Relaxed point defects in Mg2ZrO4 (C2/m)

Each is one defect in a periodic cell, named by the atoms that it adds and removes. Nearby atoms may have rearranged, and its site needn't be the most stable one. Unless it was free, the lattice is the bulk crystal's, which may come from another functional.

One interstitial Cu atom (CuMg18O36Zr9, charge -1), loosely relaxed in r2SCAN:
64
Lattice="-6.9105 -5.0003 4.9427 6.9105 -5.0003 -4.9427 9.5159 0 4.9518" pbc="T T T"
O 8.08 -5.036 -3.237
Mg 10.047 -4.935 -2.619
Mg 4.632 -6.646 -2.548
Mg 4.602 -3.335 -2.528
O 4.113 -4.998 -1.572
O 6.295 -3.334 -1.063
O 6.238 -6.674 -1.025
O 11.851 -4.986 -0.978
Zr 10.964 -6.647 -0.011
Zr 5.507 -5 0.001
Zr 16.349 -5.023 0.03
Zr 10.973 -3.335 0.025
Zr 5.14 -8.333 0.123
Cu 2.512 -8.339 0.239
O -0.948 -8.335 0.981
O -0.949 -4.996 0.972
O -0.947 -1.676 0.972
O 10.11 -5.018 1.06
O 4.64 -3.336 1.066
O 4.693 -6.465 1.173
O 6.686 -8.334 1.609
O 12.281 -6.65 1.589
O 6.887 -4.967 1.571
O 6.887 -1.701 1.571
O 1.172 -6.631 1.703
O 1.273 -3.335 1.657
O 12.251 -3.334 1.66
Mg 8.573 -8.334 2.295
Mg 3.136 -6.733 2.323
Mg -2.28 -5.025 2.397
Mg 8.69 -4.996 2.394
Mg 3.195 -3.334 2.372
Mg 8.69 -1.672 2.391
Mg 6.301 -6.628 2.536
Mg 6.33 -3.334 2.539
Mg 0.83 -8.333 2.631
Mg 11.781 -5.014 2.594
Mg 0.82 -4.968 2.683
Mg 0.821 -1.702 2.682
O -2.745 -3.334 3.215
O 8.187 -6.684 3.32
O 2.72 -5.021 3.34
O 2.721 -1.648 3.34
O -2.801 -6.675 3.371
O 8.192 -3.334 3.361
O 2.643 -8.334 3.483
O -0.679 -4.998 3.916
O 10.356 -5.007 3.942
O 4.916 -3.334 3.918
O 10.355 -1.663 3.944
O 10.417 -8.333 3.951
O 4.939 -6.681 3.964
Zr -1.408 -6.668 4.945
Zr 4.053 -5.019 4.932
Zr 9.437 -6.646 4.973
Zr 9.479 -3.337 4.973
O 3.201 -6.649 6.003
O 3.178 -3.333 5.988
O -2.215 -5.206 6.12
O 5.369 -5.018 6.533
Mg 4.871 -3.333 7.423
Mg 4.869 -6.657 7.537
Mg -0.609 -5.041 7.478
O 1.279 -4.986 8.263

One interstitial Cu atom (CuMg18O36Zr9, atomic moments summing to 0.6 μB), loosely relaxed in r2SCAN:
64
Lattice="-6.9105 -5.0003 4.9427 6.9105 -5.0003 -4.9427 9.5159 0 4.9518" pbc="T T T"
O 8.215 -5.008 -3.324
Mg 10.109 -4.979 -2.556
Mg 4.633 -6.666 -2.536
Mg 4.63 -3.333 -2.546
O 4.142 -4.999 -1.583
O 6.337 -3.334 -1.062
O 6.272 -6.698 -1.043
O 11.824 -4.994 -1.02
Zr 5.511 -4.991 -0.003
Zr 0.014 -3.334 -0.002
Zr 10.97 -3.332 0.023
Cu 2.642 -8.353 0.072
Zr 5.338 -8.331 0.098
O -0.876 -8.334 1.01
O -0.877 -4.997 1.024
O 4.65 -3.333 1.045
O -0.874 -1.666 1.027
O 4.686 -6.524 1.125
O 10.12 -5.008 1.051
O 6.751 -8.332 1.626
O 1.296 -6.652 1.627
O 12.307 -6.651 1.568
O 6.874 -4.978 1.579
O 1.322 -3.332 1.612
O 12.286 -3.333 1.624
O 6.874 -1.687 1.579
Mg 8.626 -8.333 2.335
Mg 3.193 -6.687 2.38
Mg -2.279 -5 2.406
Mg 8.697 -4.993 2.387
Mg 3.206 -3.333 2.37
Mg 8.697 -1.672 2.386
Mg 0.86 -8.333 2.585
Mg 6.325 -6.629 2.556
Mg 0.834 -4.978 2.609
Mg 11.806 -5.007 2.573
Mg 6.342 -3.332 2.551
Mg 0.835 -1.684 2.604
O 8.207 -6.678 3.336
O 2.711 -5.003 3.35
O -2.857 -3.333 3.339
O 2.69 -8.333 3.414
O -2.769 -6.668 3.359
O 8.201 -3.333 3.365
O 2.709 -1.663 3.351
O 10.446 -8.332 3.941
O 4.917 -6.672 3.927
O -0.642 -4.967 3.9
O 10.376 -5.004 3.926
O 4.908 -3.332 3.903
O 10.375 -1.661 3.925
Zr -1.4 -6.674 4.94
Zr 4.056 -5.016 4.921
Zr 4.055 -1.65 4.922
Zr 9.468 -6.639 4.97
Zr 9.466 -0.027 4.968
O 3.21 -6.657 5.992
O 3.2 -3.332 5.997
O -2.223 -5.142 6.069
O 5.396 -5.015 6.511
Mg 4.834 -3.333 7.357
Mg 4.895 -6.66 7.516
Mg -0.586 -5.035 7.496
O 1.296 -4.988 8.278

One interstitial Cu atom (CuMg18O36Zr9, charge +2, atomic moments summing to 1 μB), loosely relaxed in r2SCAN:
64
Lattice="-6.9105 -5.0003 4.9427 6.9105 -5.0003 -4.9427 9.5159 0 4.9518" pbc="T T T"
O 8.267 -4.994 -3.343
Mg 4.629 -6.656 -2.564
Mg 4.623 -3.332 -2.57
Mg 10.129 -5 -2.544
O 4.139 -5.006 -1.595
O 6.322 -6.692 -1.035
O 11.815 -4.99 -1.03
O 6.343 -3.364 -1.022
Cu 2.746 -7.5 0.001
Zr 5.472 -4.975 -0.023
Zr 10.934 -3.352 0.045
Zr 0.06 -3.312 -0.031
Zr 5.435 -1.689 0.036
Zr 0.022 -0.025 0.028
O 4.344 -6.766 0.871
O -0.826 -8.308 1.041
O 10.105 -5.011 1.045
O 4.615 -3.344 1.03
O -0.846 -1.637 1.029
O -0.818 -5.023 1.085
O 1.517 -6.726 1.441
O 12.315 -6.661 1.576
O 6.728 -5.066 1.641
O 1.337 -3.329 1.592
O 12.292 -3.331 1.598
O 6.808 -1.656 1.615
O 6.739 -8.294 1.657
Mg 8.622 -8.332 2.252
Mg 8.665 -4.991 2.346
Mg -2.284 -4.998 2.427
Mg 3.196 -3.339 2.393
Mg 8.681 -1.66 2.377
Mg 3.269 -6.658 2.534
Mg 0.868 -5.002 2.521
Mg 0.866 -8.346 2.569
Mg 11.793 -5.001 2.558
Mg 6.329 -3.34 2.58
Mg 0.872 -1.668 2.576
Mg 6.387 -6.668 2.705
O 8.27 -6.706 3.299
O 8.202 -3.344 3.343
O 2.696 -8.34 3.382
O -2.753 -6.671 3.356
O 2.673 -4.999 3.385
O 2.72 -1.669 3.36
O -2.934 -3.275 3.505
O 4.872 -6.665 3.882
O -0.597 -4.978 3.863
O 10.378 -5.003 3.933
O 4.886 -3.342 3.9
O 10.395 -1.656 3.927
O 10.665 -8.236 4.085
Zr 4.05 -4.999 4.95
Zr -1.313 -3.376 4.942
Zr 4.077 -1.649 4.915
Zr 9.412 -6.624 4.956
O 3.214 -6.658 5.999
O -2.277 -4.997 5.966
O 3.227 -3.336 6.018
O 5.426 -5.002 6.515
Mg 4.83 -3.343 7.364
Mg 4.904 -6.662 7.508
Mg -0.565 -5.009 7.554
O 1.372 -4.934 8.258

One interstitial Cu atom (CuMg36O72Zr18, charge +1), loosely relaxed in r2SCAN:
127
Lattice="-10.951 6.667 -0.0061 -5.4755 -11.6673 -0.003 -8.3456 -1.6668 9.8884" pbc="T T T"
Zr -10.946 -6.684 0.002
Zr -5.477 -4.984 -0.001
Cu -13.725 -4.107 -0.006
Zr -10.875 -3.319 0.041
Zr -5.478 -1.661 0.001
Zr -10.973 0.012 0.018
Zr -5.475 1.661 -0.002
O -6.313 -10.024 1.045
O -11.807 -8.324 1.031
O -6.335 -6.675 1.034
O -6.339 -3.33 1.032
O -6.333 0.008 1.03
O -11.811 1.677 1.027
O -11.806 -5.004 1.063
O -11.791 -1.661 1.055
O -11.777 5.041 1.053
O -14.934 -4.939 1.442
O -9.616 -9.991 1.59
O -9.617 -6.657 1.596
O -4.151 -5.001 1.598
O -9.617 -3.332 1.631
O -15.083 -1.672 1.572
O -4.14 -1.662 1.593
O -9.623 0.01 1.595
O -9.62 3.352 1.585
Mg -7.754 -9.997 2.384
Mg -13.234 -8.314 2.373
Mg -7.753 -6.667 2.387
Mg -7.743 -3.334 2.395
Mg -13.227 -1.67 2.392
Mg -7.756 0.01 2.369
Mg -13.237 1.671 2.375
Mg -13.228 5.007 2.382
Mg -15.559 -6.632 2.521
Mg -13.151 -5.005 2.497
Mg -15.569 -3.326 2.545
Mg -10.098 -8.329 2.563
Mg -10.091 -5.01 2.598
Mg -4.618 -3.329 2.559
Mg -10.103 -1.646 2.588
Mg -15.576 -0.004 2.556
Mg -4.618 0.006 2.558
Mg -10.101 1.684 2.563
O -8.236 -11.662 3.343
O -8.238 -8.332 3.348
O -8.234 -1.657 3.336
O -13.716 0.001 3.337
O -8.234 1.68 3.334
O -13.707 3.34 3.336
O -13.737 -6.66 3.364
O -8.232 -5.001 3.353
O -13.73 -3.332 3.371
O -11.53 -8.31 3.904
O -16.988 -6.646 3.89
O -11.539 -4.997 3.919
O -16.997 -3.334 3.901
O -6.047 -3.336 3.899
O -11.535 -1.666 3.921
O -17 -0.007 3.907
O -6.046 0.009 3.897
O -11.528 1.672 3.906
Zr -12.373 -9.987 4.905
Zr -17.865 -4.996 4.941
Zr -6.902 -5.009 4.949
Zr -17.869 -1.67 4.947
Zr -6.896 -1.676 4.912
Zr -12.4 0.017 4.94
Zr -12.381 3.348 4.935
Zr -12.399 -6.666 4.977
Zr -12.398 -3.316 4.973
O -13.241 -8.346 5.98
O -18.732 -6.658 5.979
O -7.772 -6.663 5.983
O -13.252 -4.998 5.991
O -18.739 -3.342 5.988
O -7.763 -3.322 5.967
O -13.252 -1.656 5.989
O -7.756 0.008 5.97
O -13.251 1.684 5.974
O -11.033 -9.994 6.519
O -16.536 -8.326 6.538
O -16.539 -4.996 6.542
O -16.545 -1.664 6.548
O -11.068 0.011 6.534
O -16.536 1.676 6.545
O -16.516 5.008 6.51
O -11.064 -6.668 6.555
O -11.063 -3.332 6.551
Mg -14.675 -8.328 7.32
Mg -20.155 -6.663 7.344
Mg -9.198 -6.672 7.327
Mg -14.681 -4.996 7.33
Mg -9.194 -3.343 7.3
Mg -14.681 -1.663 7.329
Mg -9.21 0.018 7.281
Mg -14.675 1.68 7.324
Mg -11.624 -11.65 7.374
Mg -20.163 -3.35 7.361
Mg -11.541 -8.341 7.512
Mg -17.022 -6.661 7.502
Mg -11.542 -4.999 7.519
Mg -17.024 -3.333 7.502
Mg -11.559 -1.656 7.491
Mg -17.012 0.006 7.507
Mg -11.546 1.676 7.501
Mg -17.023 3.349 7.493
O -15.15 -10.005 8.283
O -15.158 -6.667 8.295
O -9.674 -4.998 8.294
O -15.161 -3.329 8.297
O -20.632 -1.67 8.3
O -9.682 -1.655 8.255
O -15.147 0.01 8.288
O -15.167 3.345 8.309
O -20.802 -5.044 8.448
O -12.952 -11.661 8.831
O -18.471 -6.631 8.833
O -18.48 -3.366 8.828
O -18.46 3.339 8.83
O -12.968 -8.335 8.854
O -12.966 -4.998 8.858
O -12.96 -1.663 8.856
O -18.437 0 8.857
O -12.962 1.682 8.853
Zr -13.834 -9.973 9.884
Zr -8.435 -1.676 9.852
Zr -19.276 1.663 9.866

One interstitial Cu atom (CuMg36O72Zr18, charge +3), relaxed in r2SCAN:
127
Lattice="-10.951 6.667 -0.0061 -5.4755 -11.6673 -0.003 -8.3456 -1.6668 9.8884" pbc="T T T"
Zr -10.987 -6.71 0.037
Cu -13.687 -2.501 -0.007
Zr -5.487 -1.653 0.003
Zr -10.949 3.334 -0.005
Zr -10.943 6.608 0.033
Zr -10.797 -3.383 0.051
O -12.176 -1.81 0.841
O -6.28 -9.969 1.016
O -11.816 -8.325 1.031
O -11.776 -4.983 1.049
O -6.338 -3.353 1.019
O -6.346 0.005 1.021
O -11.828 1.66 1.006
O -11.822 5.033 1.001
O -6.262 -6.74 1.102
O -14.833 -1.791 1.324
O -9.604 -9.989 1.576
O -9.601 -6.646 1.586
O -15.063 -5.01 1.58
O -4.137 -5.003 1.563
O -4.15 -1.663 1.589
O -9.657 3.32 1.614
O -9.661 -3.273 1.693
O -9.758 -0.101 1.652
Mg -7.769 -0.008 2.348
Mg -7.741 -9.988 2.374
Mg -13.25 -8.344 2.367
Mg -7.747 -6.666 2.415
Mg -13.199 -5.002 2.413
Mg -7.713 -3.345 2.402
Mg -13.24 1.658 2.372
Mg -13.24 5.009 2.373
Mg -15.568 -3.369 2.549
Mg -4.608 -3.337 2.539
Mg -15.597 0.037 2.527
Mg -10.08 -8.332 2.557
Mg -15.555 -6.671 2.592
Mg -10.093 -5.016 2.621
Mg -13.156 -1.674 2.554
Mg -4.601 0.014 2.551
Mg -10.135 1.644 2.586
Mg -10.003 -1.669 2.805
O -8.22 -11.656 3.326
O -13.706 -6.676 3.341
O -13.795 -0.016 3.335
O -8.248 1.637 3.323
O -13.712 3.333 3.318
O -8.236 -8.333 3.352
O -8.227 -4.99 3.359
O -13.752 -3.343 3.38
O -8.154 -1.662 3.362
O -11.521 -8.326 3.885
O -17.009 -6.671 3.893
O -11.543 -4.986 3.922
O -6.013 -3.354 3.898
O -16.997 -3.318 3.884
O -11.59 -1.655 3.885
O -16.995 -0.006 3.9
O -6.01 0.01 3.908
O -11.584 1.638 3.899
Zr -12.342 -9.978 4.88
Zr -12.384 -6.666 4.94
Zr -17.862 -4.994 4.927
Zr -17.859 -1.671 4.947
Zr -6.799 -1.695 4.915
Zr -12.407 3.35 4.918
Zr -6.888 -5.015 4.966
Zr -12.427 -3.354 5
Zr -12.495 0.031 4.968
O -13.225 -8.347 5.958
O -18.726 -6.659 5.975
O -7.761 -6.661 5.987
O -13.248 -5.006 5.995
O -18.723 -3.348 5.99
O -7.71 -3.303 5.984
O -13.283 -1.675 5.975
O -7.704 -0.01 5.997
O -13.282 1.689 5.985
O -11.017 -9.99 6.5
O -16.542 -8.343 6.521
O -11.063 -6.657 6.54
O -16.532 -5.001 6.528
O -11.14 -0.002 6.522
O -16.451 5.018 6.542
O -11.046 -3.302 6.56
O -16.549 -1.677 6.554
O -16.534 1.669 6.56
Mg -9.29 0.003 7.079
Mg -11.614 -11.658 7.325
Mg -14.675 -8.316 7.259
Mg -20.124 -6.701 7.348
Mg -9.214 -6.661 7.289
Mg -14.689 -5.001 7.323
Mg -20.152 -3.297 7.325
Mg -9.159 -3.309 7.298
Mg -14.692 -1.679 7.332
Mg -14.686 1.671 7.344
Mg -11.57 -8.331 7.467
Mg -17.022 -6.667 7.465
Mg -11.518 -4.989 7.514
Mg -17.028 -3.345 7.506
Mg -11.525 -1.657 7.535
Mg -17.004 -0.007 7.505
Mg -11.58 1.68 7.481
Mg -17.004 3.344 7.505
O -15.107 -10.059 8.187
O -9.536 -1.564 8.232
O -15.167 -6.687 8.295
O -9.637 -4.986 8.27
O -15.165 -3.344 8.304
O -20.658 -1.656 8.295
O -15.143 -0.003 8.294
O -15.156 3.338 8.32
O -20.885 -4.877 8.549
O -12.992 -8.35 8.831
O -18.506 -6.593 8.779
O -12.953 -5.008 8.849
O -18.488 -3.365 8.864
O -12.948 -1.671 8.862
O -18.422 -0.032 8.876
O -12.955 1.688 8.864
O -18.416 3.341 8.871
O -12.593 -11.525 9.039
Zr -13.971 -9.95 9.829
Zr -13.781 -6.622 9.842
Zr -19.301 -1.607 9.845
Zr -13.807 -0.012 9.88

One interstitial Ag atom (AgMg18O36Zr9, charge +3), loosely relaxed in r2SCAN:
64
Lattice="-6.9105 -5.0003 4.9427 6.9105 -5.0003 -4.9427 9.5159 0 4.9518" pbc="T T T"
O 8.237 -4.997 -3.354
Mg 4.596 -6.649 -2.566
Mg 10.102 -5.004 -2.532
Mg 4.575 -3.349 -2.55
O 4.098 -5.029 -1.559
O 6.285 -6.709 -1.025
O 11.775 -4.993 -1.018
O 6.31 -3.363 -1.007
Ag 2.711 -7.515 0.018
Zr 5.472 -4.953 -0.027
Zr 10.893 -3.367 0.078
Zr 5.383 -1.695 0.072
Zr -0.055 -0.073 0.059
O 4.344 -6.782 0.938
O 4.581 -3.357 1.039
O -0.882 -1.668 1.044
O -0.862 -8.317 1.059
O -0.863 -5.037 1.112
O 10.072 -5.033 1.062
O 1.476 -6.747 1.459
O 12.289 -6.674 1.584
O 12.25 -3.35 1.626
O 1.304 -3.34 1.594
O 6.761 -1.664 1.64
O 6.721 -8.308 1.676
O 6.678 -5.09 1.658
Mg 8.596 -8.345 2.256
Mg 8.617 -5.006 2.336
Mg -2.324 -5.041 2.438
Mg 3.163 -3.353 2.405
Mg 8.641 -1.674 2.382
Mg 0.834 -4.987 2.541
Mg 0.827 -8.379 2.597
Mg 3.244 -6.674 2.608
Mg 11.746 -5.024 2.574
Mg 6.294 -3.355 2.606
Mg 0.846 -1.678 2.579
Mg 6.343 -6.686 2.729
O 8.22 -6.719 3.306
O 8.175 -3.367 3.345
O 2.651 -8.355 3.403
O -2.793 -6.689 3.381
O 2.629 -5.013 3.398
O 2.688 -1.676 3.36
O -2.965 -3.284 3.521
O 4.837 -6.681 3.905
O -0.628 -4.99 3.867
O 4.845 -3.362 3.914
O 10.352 -1.671 3.944
O 10.592 -8.251 4.048
O 10.345 -5.05 3.969
Zr 9.556 -3.338 4.911
Zr 4.044 -1.658 4.912
Zr 9.294 -6.616 4.972
Zr 4.012 -5.017 4.966
Zr -1.266 -3.407 4.959
O 3.176 -6.666 6.014
O -2.309 -4.981 5.966
O 3.193 -3.349 6.023
O 5.398 -5.016 6.53
Mg 4.785 -3.354 7.321
Mg 4.862 -6.676 7.523
Mg -0.596 -5.02 7.585
O 1.346 -4.938 8.27

One interstitial Ag atom (AgMg18O36Zr9, charge -1), loosely relaxed in r2SCAN:
64
Lattice="-6.9105 -5.0003 4.9427 6.9105 -5.0003 -4.9427 9.5159 0 4.9518" pbc="T T T"
O 8.1 -5.045 -3.232
Mg 4.655 -6.629 -2.589
Mg 10.09 -4.959 -2.585
Mg 4.636 -3.333 -2.538
O 4.147 -5.001 -1.591
O 6.317 -3.334 -1.063
O 6.301 -6.663 -1.015
O 11.847 -4.987 -0.998
Zr 5.524 -4.995 0.003
Zr -0.009 -3.332 0.008
Zr 5.297 -8.329 0.064
Ag 2.594 -8.338 0.213
O -0.899 -8.334 0.988
O -0.906 -4.995 0.965
O -0.907 -1.671 0.963
O 10.125 -5.015 1.055
O 4.653 -3.334 1.056
O 4.724 -6.477 1.162
O 6.756 -8.333 1.605
O 12.296 -6.646 1.582
O 6.904 -4.96 1.563
O 1.306 -3.334 1.635
O 12.281 -3.333 1.641
O 6.904 -1.706 1.564
O 1.196 -6.621 1.704
Mg 8.639 -8.332 2.362
Mg 3.181 -6.706 2.359
Mg -2.257 -5.035 2.356
Mg 8.702 -4.993 2.39
Mg 3.217 -3.335 2.365
Mg 8.703 -1.674 2.388
Mg 6.317 -6.628 2.53
Mg 6.351 -3.333 2.54
Mg 0.842 -8.331 2.619
Mg 11.807 -5.009 2.586
Mg 0.843 -4.963 2.657
Mg 0.848 -1.706 2.659
O -2.631 -3.33 3.145
O 8.164 -6.649 3.348
O 2.736 -5.008 3.338
O 2.74 -1.66 3.335
O -2.765 -6.668 3.352
O 8.211 -3.333 3.359
O 2.667 -8.334 3.459
O 10.272 -8.329 3.784
O 4.932 -6.679 3.943
O -0.621 -5.003 3.925
O 10.38 -5.005 3.928
O 4.938 -3.332 3.911
O 10.383 -1.661 3.928
Zr -1.391 -6.671 4.947
Zr 4.063 -5.008 4.928
Zr 4.062 -1.655 4.929
Zr 4.078 -8.335 4.959
Zr 9.462 -6.646 4.954
Zr 9.467 -0.022 4.954
O 3.181 -3.332 5.948
O 3.217 -6.65 5.998
O -2.182 -5.192 6.112
O 5.386 -5.018 6.522
Mg 4.908 -3.333 7.411
Mg 4.896 -6.658 7.525
Mg -0.59 -5.038 7.474
O 1.259 -5.017 8.289

One interstitial Ag atom (AgMg18O36Zr9, atomic moments summing to 0.7 μB), loosely relaxed in r2SCAN:
64
Lattice="-6.9105 -5.0003 4.9427 6.9105 -5.0003 -4.9427 9.5159 0 4.9518" pbc="T T T"
O 8.188 -5.02 -3.319
Mg 4.61 -6.665 -2.569
Mg 10.107 -5.015 -2.512
Mg 4.607 -3.351 -2.54
O 4.118 -5.02 -1.587
O 6.296 -6.686 -1.033
O 11.782 -5.012 -1.021
O 6.298 -3.351 -1.05
Zr 5.42 -8.349 0.032
Zr 5.474 -5.013 0.008
Zr 10.938 -3.349 0.034
Zr 5.474 -1.687 0.007
Ag 2.664 -8.358 0.231
O -0.896 -8.352 1.017
O -0.889 -5.017 1.02
O 4.615 -3.35 1.046
O -0.891 -1.683 1.025
O 4.659 -6.558 1.117
O 10.085 -5.023 1.055
O 6.758 -8.35 1.62
O 1.278 -6.683 1.623
O 12.27 -6.663 1.576
O 6.833 -4.991 1.588
O 1.303 -3.35 1.606
O 12.259 -3.35 1.627
O 6.835 -1.705 1.586
Mg 8.628 -8.348 2.378
Mg 3.196 -6.688 2.429
Mg -2.298 -5.039 2.371
Mg 8.658 -5.007 2.387
Mg 3.181 -3.348 2.375
Mg 8.658 -1.688 2.387
Mg 0.823 -8.352 2.608
Mg 6.286 -6.655 2.551
Mg 0.822 -5.006 2.587
Mg 11.778 -5.023 2.58
Mg 6.313 -3.347 2.563
Mg 0.82 -1.696 2.589
O -2.758 -3.352 3.235
O 2.658 -8.352 3.421
O -2.792 -6.683 3.354
O 8.145 -6.674 3.353
O 2.683 -5.011 3.354
O 8.175 -3.348 3.37
O 2.681 -1.69 3.358
O 10.298 -8.352 3.844
O 4.872 -6.688 3.921
O -0.618 -5.016 3.907
O 10.349 -5.022 3.925
O 4.883 -3.349 3.911
O 10.351 -1.675 3.923
Zr 4.019 -5.023 4.936
Zr 9.509 -3.347 4.947
Zr 4.019 -1.676 4.938
Zr 9.425 -6.655 4.957
Zr 9.424 -0.05 4.957
O 3.174 -6.675 5.997
O 3.164 -3.35 5.981
O -2.251 -5.145 6.061
O 5.361 -5.033 6.516
Mg 4.838 -3.349 7.382
Mg 4.87 -6.675 7.519
Mg -0.625 -5.046 7.494
O 1.234 -5.023 8.297

One interstitial Ag atom (AgMg36O72Zr18, charge +1), loosely relaxed in r2SCAN:
127
Lattice="-10.951 6.667 -0.0061 -5.4755 -11.6673 -0.003 -8.3456 -1.6668 9.8884" pbc="T T T"
Zr -10.958 -6.678 0.001
Zr -10.96 0.002 0.002
Ag -13.693 -3.333 0.253
O -6.332 -10.001 1.028
O -11.811 -8.323 1.024
O -6.332 -6.682 1.037
O -11.808 -4.97 1.02
O -6.328 -3.341 1.02
O -11.806 -1.696 1.021
O -6.331 0.001 1.02
O -11.806 1.664 1.023
O -11.808 5.016 1.029
O -9.619 -9.995 1.591
O -9.625 -6.654 1.596
O -15.056 -4.979 1.568
O -4.14 -5.009 1.589
O -9.59 -3.336 1.607
O -15.056 -1.689 1.569
O -4.142 -1.668 1.592
O -9.632 -0.009 1.597
O -9.625 3.339 1.591
Mg -7.758 -9.997 2.384
Mg -13.235 -8.328 2.368
Mg -7.758 -6.664 2.387
Mg -7.724 -3.343 2.39
Mg -7.757 -0.002 2.36
Mg -13.229 1.667 2.374
Mg -13.234 5.002 2.38
Mg -13.176 -5.023 2.459
Mg -13.177 -1.645 2.459
Mg -10.096 -8.329 2.558
Mg -15.566 -6.659 2.554
Mg -10.089 -5.002 2.584
Mg -15.576 -3.334 2.586
Mg -4.616 -3.338 2.555
Mg -10.09 -1.667 2.58
Mg -15.567 -0.006 2.552
Mg -4.619 0.001 2.555
Mg -10.1 1.668 2.56
O -8.236 -11.666 3.342
O -8.237 -8.33 3.343
O -8.227 -1.669 3.331
O -8.232 1.667 3.325
O -13.707 3.332 3.335
O -13.722 -6.678 3.359
O -8.232 -5.001 3.353
O -13.717 -3.334 3.364
O -13.721 0.012 3.356
O -11.525 -8.328 3.896
O -16.999 -6.66 3.892
O -11.533 -5.003 3.902
O -17.004 -3.332 3.901
O -6.048 -3.339 3.891
O -11.534 -1.662 3.901
O -16.995 -0.003 3.898
O -6.046 -0.001 3.893
O -11.524 1.666 3.903
Zr -12.375 -9.995 4.907
Zr -17.86 -4.997 4.936
Zr -6.897 -5.008 4.946
Zr -17.859 -1.664 4.935
Zr -6.897 -1.68 4.917
Zr -12.376 3.34 4.93
Zr -12.381 -6.678 4.957
Zr -12.383 -3.333 4.963
Zr -12.386 0.018 4.953
O -13.233 -8.343 5.971
O -18.707 -6.666 5.972
O -7.763 -6.668 5.979
O -13.231 -5.001 5.983
O -18.709 -3.332 5.978
O -7.758 -3.33 5.969
O -13.23 -1.666 5.984
O -7.752 -0.002 5.962
O -13.236 1.675 5.981
O -11.038 -9.992 6.508
O -16.517 -8.34 6.521
O -11.054 -6.673 6.549
O -16.52 -5.001 6.527
O -11.048 -3.334 6.545
O -16.521 -1.657 6.527
O -11.053 0.003 6.541
O -16.531 1.672 6.544
O -16.512 4.991 6.508
Mg -14.662 -8.335 7.304
Mg -20.14 -6.672 7.304
Mg -9.189 -6.674 7.321
Mg -14.661 -5 7.318
Mg -20.143 -3.329 7.304
Mg -9.184 -3.339 7.307
Mg -14.663 -1.66 7.319
Mg -9.19 0.002 7.296
Mg -14.668 1.676 7.321
Mg -11.582 -11.667 7.367
Mg -11.536 -8.347 7.504
Mg -16.99 -6.674 7.476
Mg -11.524 -5.003 7.513
Mg -16.99 -3.326 7.476
Mg -11.541 -1.664 7.503
Mg -17.004 0.001 7.505
Mg -11.546 1.674 7.497
Mg -17.014 3.342 7.498
O -15.156 -10.003 8.279
O -15.135 -6.673 8.279
O -20.623 -5 8.282
O -9.658 -5.001 8.287
O -15.135 -3.332 8.278
O -20.62 -1.679 8.286
O -9.674 -1.666 8.277
O -15.14 0.006 8.285
O -15.148 3.348 8.291
O -12.984 -11.666 8.787
O -18.399 -6.666 8.84
O -18.398 -3.333 8.845
O -18.442 3.346 8.848
O -12.963 -8.352 8.851
O -12.948 -5.004 8.853
O -12.953 -1.663 8.856
O -18.431 -0.007 8.853
O -12.959 1.681 8.854
Zr -13.882 -9.971 9.883
Zr -13.8 -6.654 9.873
Zr -19.131 -5.005 9.855
Zr -13.817 -3.33 9.883
Zr -8.405 -1.689 9.885
Zr -13.814 0 9.882
Zr -19.277 1.657 9.872
